Relaxed structures from a DFT study of these cases:
- solid Ti(C12H26N2O2)(OiPr)2 (C12H26N2O2 has SMILES CN(CCN(C)CC(C)(C)[O-])CC(C)(C)[O-]); molecular crystal, 2 formula units per primitive cell
- gaseous Ti(C12H26N2O2)(OiPr)2 (C12H26N2O2 has SMILES CN(CCN(C)CC(C)(C)[O-])CC(C)(C)[O-]); 2 formula units per primitive cell

They can include metastable forms, forms that only their symmetry keeps from distorting, and reference structures, such as a clean host or a free molecule. Many lattices were held, and may come from another functional.

The crystal (TiC18H40N2O4), relaxed in rev-vdW-DF2 with the lattice free:
{"group": "P-1", "cell": {"a": 9.086, "b": 9.174, "c": 14.979, "alpha": 105.38, "beta": 97.46, "gamma": 109.19}, "sites": [["C", "2i", 0.0117, 0.2974, 0.8], ["C", "2i", 0.0352, 0.1345, 0.7727], ["C", "2i", 0.0557, 0.4063, 0.2322], ["C", "2i", 0.0692, 0.6924, 0.1158], ["C", "2i", 0.0693, 0.7636, 0.7891], ["C", "2i", 0.0738, 0.5385, 0.3994], ["C", "2i", 0.0887, 0.6931, 0.29], ["C", "2i", 0.1781, 0.1767, 0.4797], ["C", "2i", 0.2561, 0.7958, 0.9318], ["C", "2i", 0.2858, 0.3403, 0.5547], ["C", "2i", 0.301, 0.9251, 0.6416], ["C", "2i", 0.3175, 0.3069, 0.0456], ["C", "2i", 0.3581, 0.904, 0.8107], ["C", "2i", 0.3745, 0.8481, 0.7054], ["C", "2i", 0.4461, 0.1011, 0.2929], ["C", "2i", 0.4594, 0.6046, 0.1495], ["C", "2i", 0.4624, 0.3624, 0.5726], ["C", "2i", 0.4759, 0.4414, 0.1071], ["H", "2i", 0.0076, 0.2987, 0.9441], ["H", "2i", 0.0184, 0.4176, 0.4067], ["H", "2i", 0.0355, 0.6242, 0.4477], ["H", "2i", 0.0375, 0.8549, 0.8391], ["H", "2i", 0.0508, 0.1593, 0.4731], ["H", "2i", 0.0581, 0.4366, 0.1662], ["H", "2i", 0.0717, 0.7948, 0.7234], ["H", "2i", 0.081, 0.9703, 0.2515], ["H", "2i", 0.0839, 0.7823, 0.3542], ["H", "2i", 0.0877, 0.5772, 0.0906], ["H", "2i", 0.0994, 0.1277, 0.7151], ["H", "2i", 0.1069, 0.1268, 0.8352], ["H", "2i", 0.1686, 0.6909, 0.943], ["H", "2i", 0.171, 0.8898, 0.6348], ["H", "2i", 0.1767, 0.4103, 0.2601], ["H", "2i", 0.1869, 0.7938, 0.135], ["H", "2i", 0.1952, 0.0746, 0.4993], ["H", "2i", 0.2054, 0.1708, 0.4095], ["H", "2i", 0.206, 0.5796, 0.4201], ["H", "2i", 0.2166, 0.7227, 0.2879], ["H", "2i", 0.2278, 0.2845, 0.0887], ["H", "2i", 0.2442, 0.91, 0.9721], ["H", "2i", 0.2704, 0.341, 0.986], ["H", "2i", 0.2738, 0.4411, 0.5305], ["H", "2i", 0.3205, 0.8836, 0.5696], ["H", "2i", 0.3346, 0.1918, 0.0158], ["H", "2i", 0.3357, 0.0189, 0.8283], ["H", "2i", 0.3569, 0.0597, 0.6697], ["H", "2i", 0.3767, 0.8005, 0.9587], ["H", "2i", 0.3779, 0.5933, 0.198], ["H", "2i", 0.3827, 0.9678, 0.2585], ["H", "2i", 0.393, 0.1643, 0.2532], ["H", "2i", 0.4112, 0.6446, 0.093], ["H", "2i", 0.4224, 0.3017, 0.8093], ["H", "2i", 0.4303, 0.1336, 0.3663], ["H", "2i", 0.4355, 0.5402, 0.9374], ["H", "2i", 0.4644, 0.5184, 0.3726], ["H", "2i", 0.4711, 0.9264, 0.8592], ["H", "2i", 0.4791, 0.2652, 0.598], ["H", "2i", 0.4945, 0.6424, 0.4933], ["N", "2i", 0.0181, 0.5306, 0.3007], ["N", "2i", 0.2316, 0.7732, 0.8291], ["O", "2i", 0.1645, 0.4266, 0.8277], ["O", "2i", 0.2348, 0.3529, 0.6414], ["O", "2i", 0.2995, 0.6756, 0.6675], ["O", "2i", 0.4633, 0.608, 0.8186], ["Ti", "2i", 0.2576, 0.5333, 0.7424]]}

A free molecule (18 C, 40 H, 2 N, 4 O and 1 Ti atoms), relaxed in rev-vdW-DF2:
65
pbc="F F F"
H -2.576 1.744 3.026
H -3.977 2.487 2.208
H -2.381 3.294 2.165
H -2.446 3.327 -0.415
H -4.041 2.514 -0.403
H -2.67 1.789 -1.296
H -0.372 3.261 -2.54
H 1.307 3.877 -2.464
H 0.499 3.286 -0.981
H 1.656 0.406 -3.991
H 0.316 1.533 -4.331
H 2 2.133 -4.281
H 2.448 3.066 1.602
H 0.725 2.719 1.948
H 1.936 2.671 3.27
H 3.71 -0.422 1.942
H 3.76 0.853 3.186
H 4.095 1.25 1.476
H -1.93 -3.739 -0.075
H -3.375 -2.931 -0.721
H -2.409 -4.01 -1.769
H -3.251 -1.188 -2.445
H -1.674 -0.501 -2.943
H -2.168 -2.129 -3.513
H -3.046 0.586 0.843
H 2.112 1.597 -1.822
H -1.401 -2.117 2.032
H -1.547 -0.526 2.797
H -0.659 -1.838 3.653
H 2.902 -1.393 -0.457
H 2.238 -1.091 -2.072
H 2.634 -2.778 -1.582
H 1.555 -0.331 3.659
H 0.231 0.768 3.178
H 0.075 -3.48 -1.949
H 0.237 -1.861 -2.687
H 1.288 -2.765 2.59
H 2.27 -1.674 1.588
H 1.48 -3.705 0.312
H -0.195 -3.177 0.588
O -1.133 1.339 0.828
O 0.236 0.759 -1.77
O 1.671 0.718 0.54
O -1.523 -1.064 -0.385
C -2.89 2.317 2.14
C -2.952 2.348 -0.392
C 0.611 3.122 -2.063
C 1.288 1.43 -3.821
C 1.761 2.451 2.203
C 3.474 0.634 2.144
C -2.353 -3.255 -0.968
C -2.199 -1.426 -2.663
C -2.536 1.573 0.856
C 1.131 1.712 -2.33
C 1.994 0.964 1.896
C -1.536 -2.033 -1.416
C -0.88 -1.387 2.665
C 2.244 -1.801 -1.235
C 1.026 0.113 2.791
C -0.051 -2.393 -1.768
C 1.259 -2.072 1.723
C 0.833 -2.817 0.47
N 0.352 -0.936 1.998
N 0.874 -1.929 -0.712
Ti -0.055 0.129 -0.058
